Relaxed surfaces of Se3PoCd4 (I-42m)

Miller indices refer to the conventional cell with roughly a = 6.3 Å, c = 12.5 Å. A slab's termination, or an adsorbate's site, needn't be the most stable one. Unless it was free, the lattice is the bulk crystal's, which may come from another functional.

A (110) slab (12 Cd, 3 Po and 9 Se atoms), relaxed in r2SCAN with the first 8 atoms held:
24
Lattice="7.6873 0 0 -2.5397 7.2556 0 0 0 25.638" pbc="T T F"
Po 0 0 11.638
Cd 0.022 2.88 11.638
Se 2.574 3.628 11.638
Cd 2.436 6.283 11.638
Cd 3.918 2.674 13.724
Se 3.844 0 13.862
Se -1.27 3.628 13.862
Cd -1.195 6.302 14
Po 2.695 3.542 6.845
Se -2.502 7.229 7.048
Cd 0.264 2.435 7.82
Cd 2.936 6.202 7.82
Cd -1.239 6.333 9.174
Cd 3.801 2.757 9.398
Se 3.786 0.043 9.478
Se 6.358 3.668 9.478
Po 2.528 3.66 16.043
Se 7.686 0.001 16.11
Cd -0.18 2.669 16.137
Cd 2.569 6.544 16.137
Cd -0.872 6.072 17.764
Cd 4.27 2.424 17.898
Se -1.153 3.568 18.424
Se 1.398 7.165 18.424

A (102) slab (20 Cd, 5 Po and 15 Se atoms), relaxed in r2SCAN:
40
Lattice="6.2905 0 0 0 17.7628 0 0 0 23.5142" pbc="T T F"
Po 0.056 4.437 6.895
Se 0.041 8.809 7.227
Se 0.072 13.412 7.231
Se 6.252 17.677 7.197
Cd 5.302 11.118 7.777
Cd 5.045 2.112 7.878
Cd 4.938 6.714 7.867
Cd 5.032 15.511 7.948
Cd 1.535 17.748 9.31
Cd 1.449 4.403 9.431
Se 3.007 2.211 9.512
Cd 1.385 8.701 9.499
Po 3.014 11.1 9.478
Se 3.019 6.586 9.619
Cd 1.319 13.458 9.555
Se 3.013 15.532 9.596
Cd 4.506 2.3 11.706
Se 6.195 4.401 11.667
Cd 4.704 6.64 11.716
Se 6.218 8.852 11.757
Cd 4.704 11.064 11.798
Se 6.195 13.303 11.847
Cd 4.506 15.403 11.808
Po 6.23 17.733 11.757
Se 3.013 2.172 13.918
Se 3.019 11.118 13.895
Cd 1.319 4.246 13.959
Po 3.014 6.604 14.036
Cd 1.385 9.003 14.015
Se 3.007 15.493 14.002
Cd 1.449 13.301 14.083
Cd 1.535 17.719 14.204
Cd 5.032 2.193 15.566
Cd 4.938 10.99 15.647
Cd 5.045 15.592 15.636
Cd 5.302 6.586 15.737
Se 6.252 0.027 16.318
Se 0.072 4.292 16.283
Se 0.041 8.895 16.287
Po 0.056 13.267 16.619

A (001) slab (8 Cd, 2 Po and 6 Se atoms), relaxed in r2SCAN with the first 6 atoms held:
16
Lattice="6.2905 0 0 0 6.2905 0 0 0 26.9194" pbc="T T F"
Po 0 0 11.811
Se 3.145 3.145 11.811
Cd 1.67 1.67 13.46
Cd 4.62 4.62 13.46
Se 3.145 0 14.946
Se 0 3.145 14.946
Cd 1.487 1.487 8.525
Se 6.143 3.319 8.612
Se 3.319 6.143 8.612
Cd 4.636 1.676 10.139
Cd 1.676 4.636 10.139
Cd 4.766 1.539 16.452
Cd 1.539 4.766 16.452
Se 0.204 0.204 18.005
Po 2.847 2.847 18.281
Cd 4.759 4.759 18.274

A (103) slab (24 Cd, 6 Po and 18 Se atoms), relaxed in r2SCAN with the first 18 atoms held:
48
Lattice="11.7574 0 0 3.3656 12.1225 0 0 0 24.824" pbc="T T F"
Se 6.709 1.402 10.671
Se 8.392 7.463 10.671
Cd 9.167 2.25 11.228
Cd 10.849 8.311 11.228
Se 10.905 0.237 11.542
Se 12.588 6.298 11.542
Cd 1.571 1.297 11.963
Cd 3.253 7.358 11.963
Po 5.026 5.133 12.412
Po 6.709 11.194 12.412
Cd 6.01 0.065 12.861
Cd 7.692 6.126 12.861
Se 9.222 3.968 13.282
Se 10.905 10.029 13.282
Cd 11.749 4.797 13.596
Cd 13.432 10.859 13.596
Se 1.661 2.803 14.153
Se 3.343 8.864 14.153
Se 11.64 0.255 7.137
Se 5.931 4.732 7.959
Se 7.48 10.851 7.958
Cd 2.144 0.392 8.171
Po 10.072 3.271 8.576
Po 11.712 9.461 8.692
Cd 4.866 6.773 8.802
Cd 8.278 5.343 9.123
Cd 13.995 11.141 9.1
Cd 9.745 11.43 9.08
Se 2.529 2.556 9.792
Cd 12.325 4.317 9.852
Se 4.062 8.837 9.875
Cd 5.029 3.361 10.077
Cd 6.696 9.519 10.072
Cd 4.127 3.585 14.733
Cd 5.85 9.769 14.762
Se 7.743 7.818 14.944
Se 5.874 1.628 15.04
Cd 8.478 2.098 14.975
Cd 0.845 0.864 15.735
Cd 2.376 6.962 15.708
Cd 10.472 8.893 15.719
Cd 5.997 6.453 16.014
Po 11.483 6.228 16.123
Po 9.938 0.094 16.241
Cd 8.418 11.713 16.679
Se 4.046 5.232 16.858
Se 5.866 11.324 16.862
Se 10.265 10.412 17.724
